Relaxed surfaces of Pd4Au5 (I4/mmm)

Miller indices refer to the conventional cell with roughly a = 8.7 Å, c = 4.0 Å. A slab's termination, or an adsorbate's site, needn't be the most stable one. Unless it was free, the lattice is the bulk crystal's, which may come from another functional.

A (301) slab (20 Au and 16 Pd atoms), relaxed in RPBE:
36
Lattice="8.6794 0 0 4.2945 7.5425 0 0 0 21.4302" pbc="T T F"
Au 1.399 0.813 7.14
Au 7.16 0.826 7.133
Au 5.679 3.302 7.131
Au 4.261 5.813 7.133
Au 9.999 5.813 7.106
Pd 4.271 0.798 7.191
Pd 2.807 3.317 7.191
Pd 8.603 3.321 7.195
Pd 7.142 5.833 7.195
Au 2.854 1.659 9.54
Pd 5.75 1.657 9.53
Pd 8.642 1.659 9.521
Au 10.089 4.145 9.545
Pd 4.285 4.177 9.53
Au 7.161 4.163 9.51
Pd 5.717 6.689 9.521
Au 8.594 6.717 9.545
Au 11.518 6.696 9.554
Au 0.009 0.006 11.89
Pd 2.901 0.006 11.91
Pd 5.792 0.007 11.9
Pd 1.44 2.518 11.91
Au 4.319 2.511 11.876
Au 7.243 2.49 11.886
Pd 2.872 5.03 11.9
Au 8.676 5.044 11.92
Au 5.748 5.062 11.886
Pd 7.271 0.866 14.239
Pd 8.695 3.374 14.235
Pd 4.351 5.89 14.239
Pd 7.234 5.886 14.235
Au 4.383 0.838 14.297
Au 1.464 0.851 14.29
Au 2.897 3.394 14.297
Au 5.838 3.394 14.324
Au 10.158 5.905 14.299

A (301) slab with N added as an adsorbate (20 Au, 1 N and 16 Pd atoms), relaxed in RPBE with the first 18 atoms held:
37
Lattice="8.6794 0 0 4.2945 7.5425 0 0 0 21.4302" pbc="T T F"
Au 1.399 0.813 5.89
Pd 4.271 0.798 5.941
Au 7.16 0.826 5.883
Pd 2.807 3.317 5.941
Au 5.679 3.302 5.881
Pd 8.603 3.321 5.945
Au 4.261 5.813 5.883
Pd 7.142 5.833 5.945
Au 9.999 5.813 5.856
Au 2.854 1.659 8.29
Pd 5.75 1.657 8.28
Pd 8.642 1.659 8.271
Au 10.089 4.145 8.295
Pd 4.285 4.177 8.28
Au 7.161 4.163 8.26
Pd 5.717 6.689 8.271
Au 8.594 6.717 8.295
Au 11.518 6.696 8.304
Au 4.298 2.514 10.62
Au 7.238 2.496 10.63
Au 5.731 5.057 10.637
Au 0.011 0.007 10.655
Pd 5.787 0.006 10.659
Pd 10.108 2.517 10.701
Pd 11.538 5.038 10.678
Au 8.66 5.06 10.695
Pd 7.183 7.54 10.673
Au 4.38 0.858 13.04
Pd 7.231 0.888 12.99
Pd 8.672 3.422 12.999
Au 2.877 3.417 13.062
Au 5.819 3.356 13.072
Pd 4.326 5.873 13.099
Pd 7.209 5.903 13.113
Au 10.138 5.921 13.064
Au 1.421 0.996 13.155
N 5.749 6.693 14.073

A (301) slab with N added as an adsorbate (20 Au, 1 N and 16 Pd atoms), relaxed in RPBE with the first 18 atoms held:
37
Lattice="8.6794 0 0 4.2945 7.5425 0 0 0 21.4302" pbc="T T F"
Au 1.399 0.813 5.89
Pd 4.271 0.798 5.941
Au 7.16 0.826 5.883
Pd 2.807 3.317 5.941
Au 5.679 3.302 5.881
Pd 8.603 3.321 5.945
Au 4.261 5.813 5.883
Pd 7.142 5.833 5.945
Au 9.999 5.813 5.856
Au 2.854 1.659 8.29
Pd 5.75 1.657 8.28
Pd 8.642 1.659 8.271
Au 10.089 4.145 8.295
Pd 4.285 4.177 8.28
Au 7.161 4.163 8.26
Pd 5.717 6.689 8.271
Au 8.594 6.717 8.295
Au 11.518 6.696 8.304
Au 4.319 2.516 10.637
Au 5.737 5.05 10.624
Au 0.01 0 10.651
Pd 5.786 0 10.665
Au 7.217 2.496 10.662
Pd 10.11 2.519 10.653
Pd 2.872 5.04 10.679
Au 8.663 5.051 10.688
Pd 7.186 7.537 10.688
Pd 7.261 0.842 12.997
Au 1.449 0.901 13.049
Pd 8.712 3.371 12.99
Au 4.379 0.827 13.052
Au 2.882 3.386 13.053
Pd 4.333 5.897 13.103
Pd 7.228 5.904 13.098
Au 10.143 5.902 13.067
Au 5.855 3.223 13.305
N 5.787 5.126 14.074

A (301) slab with O added as an adsorbate (20 Au, 1 O and 16 Pd atoms), relaxed in RPBE with the first 18 atoms held:
37
Lattice="8.6794 0 0 4.2945 7.5425 0 0 0 21.4302" pbc="T T F"
Au 1.399 0.813 5.89
Pd 4.271 0.798 5.941
Au 7.16 0.826 5.883
Pd 2.807 3.317 5.941
Au 5.679 3.302 5.881
Pd 8.603 3.321 5.945
Au 4.261 5.813 5.883
Pd 7.142 5.833 5.945
Au 9.999 5.813 5.856
Au 2.854 1.659 8.29
Pd 5.75 1.657 8.28
Pd 8.642 1.659 8.271
Au 10.089 4.145 8.295
Pd 4.285 4.177 8.28
Au 7.161 4.163 8.26
Pd 5.717 6.689 8.271
Au 8.594 6.717 8.295
Au 11.518 6.696 8.304
Au 4.303 2.517 10.62
Au 7.241 2.497 10.628
Au 5.741 5.058 10.638
Au 0.016 0.011 10.651
Pd 2.893 0.007 10.67
Pd 5.791 0.005 10.65
Pd 10.113 2.525 10.694
Pd 11.548 5.044 10.684
Au 8.663 5.064 10.695
Au 4.385 0.851 13.034
Pd 7.241 0.88 12.978
Pd 8.678 3.415 12.988
Pd 4.309 5.852 13.034
Au 1.438 0.991 13.099
Au 5.824 3.347 13.065
Au 2.881 3.41 13.06
Pd 7.246 5.87 13.069
Au 10.139 5.917 13.067
O 5.754 6.659 14.203

A (301) slab with O added as an adsorbate (20 Au, 1 O and 16 Pd atoms), relaxed in RPBE with the first 18 atoms held:
37
Lattice="8.6794 0 0 4.2945 7.5425 0 0 0 21.4302" pbc="T T F"
Au 1.399 0.813 5.89
Pd 4.271 0.798 5.941
Au 7.16 0.826 5.883
Pd 2.807 3.317 5.941
Au 5.679 3.302 5.881
Pd 8.603 3.321 5.945
Au 4.261 5.813 5.883
Pd 7.142 5.833 5.945
Au 9.999 5.813 5.856
Au 2.854 1.659 8.29
Pd 5.75 1.657 8.28
Pd 8.642 1.659 8.271
Au 10.089 4.145 8.295
Pd 4.285 4.177 8.28
Au 7.161 4.163 8.26
Pd 5.717 6.689 8.271
Au 8.594 6.717 8.295
Au 11.518 6.696 8.304
Au 4.319 2.517 10.64
Pd 5.784 0 10.65
Au 7.216 2.494 10.67
Pd 10.108 2.515 10.652
Au 5.736 5.044 10.657
Au 8.661 5.046 10.69
Pd 11.545 5.039 10.673
Au 4.304 7.529 10.651
Pd 7.189 7.53 10.68
Au 4.38 0.809 13.029
Pd 7.268 0.818 12.974
Au 1.456 0.88 13.035
Au 2.89 3.372 13.046
Pd 8.722 3.359 12.996
Pd 4.321 5.875 13.101
Pd 7.242 5.887 13.085
Au 10.148 5.886 13.053
Au 5.868 3.181 13.313
O 5.799 5.11 14.275

A (301) slab with O2H added as an adsorbate (20 Au, 1 H, 2 O and 16 Pd atoms), relaxed in RPBE with the first 18 atoms held:
39
Lattice="8.6794 0 0 4.2945 7.5425 0 0 0 21.4302" pbc="T T F"
Au 1.399 0.813 5.89
Pd 4.271 0.798 5.941
Au 7.16 0.826 5.883
Pd 2.807 3.317 5.941
Au 5.679 3.302 5.881
Pd 8.603 3.321 5.945
Au 4.261 5.813 5.883
Pd 7.142 5.833 5.945
Au 9.999 5.813 5.856
Au 2.854 1.659 8.29
Pd 5.75 1.657 8.28
Pd 8.642 1.659 8.271
Au 10.089 4.145 8.295
Pd 4.285 4.177 8.28
Au 7.161 4.163 8.26
Pd 5.717 6.689 8.271
Au 8.594 6.717 8.295
Au 11.518 6.696 8.304
Au 4.302 2.517 10.616
Au 7.24 2.498 10.634
Pd 5.782 0.016 10.66
Au 8.682 0.008 10.65
Pd 10.111 2.531 10.664
Pd 11.54 5.039 10.659
Au 5.748 5.072 10.655
Au 8.653 5.068 10.707
Pd 7.184 7.535 10.705
Au 1.438 0.909 13.041
Pd 7.262 0.895 12.995
Pd 8.686 3.41 12.996
Pd 4.351 5.906 13.003
Au 4.379 0.871 13.053
Au 2.888 3.416 13.066
Au 5.818 3.381 13.06
Au 10.176 5.935 13.058
Pd 7.212 5.928 13.162
O 7.293 5.888 15.178
O 6.012 5.797 15.802
H 5.923 4.83 15.945

A (301) slab with O2H added as an adsorbate (20 Au, 1 H, 2 O and 16 Pd atoms), relaxed in RPBE with the first 18 atoms held:
39
Lattice="8.6794 0 0 4.2945 7.5425 0 0 0 21.4302" pbc="T T F"
Au 1.399 0.813 5.89
Pd 4.271 0.798 5.941
Au 7.16 0.826 5.883
Pd 2.807 3.317 5.941
Au 5.679 3.302 5.881
Pd 8.603 3.321 5.945
Au 4.261 5.813 5.883
Pd 7.142 5.833 5.945
Au 9.999 5.813 5.856
Au 2.854 1.659 8.29
Pd 5.75 1.657 8.28
Pd 8.642 1.659 8.271
Au 10.089 4.145 8.295
Pd 4.285 4.177 8.28
Au 7.161 4.163 8.26
Pd 5.717 6.689 8.271
Au 8.594 6.717 8.295
Au 11.518 6.696 8.304
Au 4.313 2.508 10.628
Au 7.239 2.477 10.644
Pd 2.899 0 10.662
Pd 5.791 0.001 10.663
Pd 1.435 2.52 10.657
Pd 2.885 5.04 10.688
Au 8.667 5.036 10.665
Au 5.731 5.065 10.664
Au 4.302 7.533 10.666
Au 1.477 0.871 13.024
Pd 7.26 0.854 13.017
Pd 8.686 3.368 12.993
Pd 7.229 5.872 12.994
Au 10.113 5.886 13.047
Au 4.377 0.83 13.063
Au 2.884 3.38 13.054
Au 5.84 3.358 13.086
Pd 4.337 5.875 13.143
O 4.484 5.988 15.156
O 12.404 7.078 15.693
H 11.564 6.635 15.938

A (301) slab with O2H added as an adsorbate (20 Au, 1 H, 2 O and 16 Pd atoms), relaxed in RPBE with the first 18 atoms held:
39
Lattice="8.6794 0 0 4.2945 7.5425 0 0 0 21.4302" pbc="T T F"
Au 1.399 0.813 5.89
Pd 4.271 0.798 5.941
Au 7.16 0.826 5.883
Pd 2.807 3.317 5.941
Au 5.679 3.302 5.881
Pd 8.603 3.321 5.945
Au 4.261 5.813 5.883
Pd 7.142 5.833 5.945
Au 9.999 5.813 5.856
Au 2.854 1.659 8.29
Pd 5.75 1.657 8.28
Pd 8.642 1.659 8.271
Au 10.089 4.145 8.295
Pd 4.285 4.177 8.28
Au 7.161 4.163 8.26
Pd 5.717 6.689 8.271
Au 8.594 6.717 8.295
Au 11.518 6.696 8.304
Au 4.319 2.504 10.625
Au 7.248 2.478 10.636
Pd 1.442 2.518 10.654
Pd 2.89 5.034 10.682
Au 8.676 5.037 10.673
Au 5.739 5.063 10.666
Au 4.309 7.527 10.669
Pd 7.2 7.538 10.666
Pd 10.089 7.539 10.662
Au 1.476 0.867 13.03
Pd 7.274 0.854 13.002
Au 2.893 3.372 13.048
Pd 8.7 3.364 12.992
Pd 7.243 5.871 13.003
Au 4.385 0.824 13.064
Au 5.854 3.344 13.072
Pd 4.366 5.871 13.148
Au 10.138 5.888 13.055
O 4.276 5.955 15.159
O 5.551 5.892 15.805
H 5.74 6.841 15.967
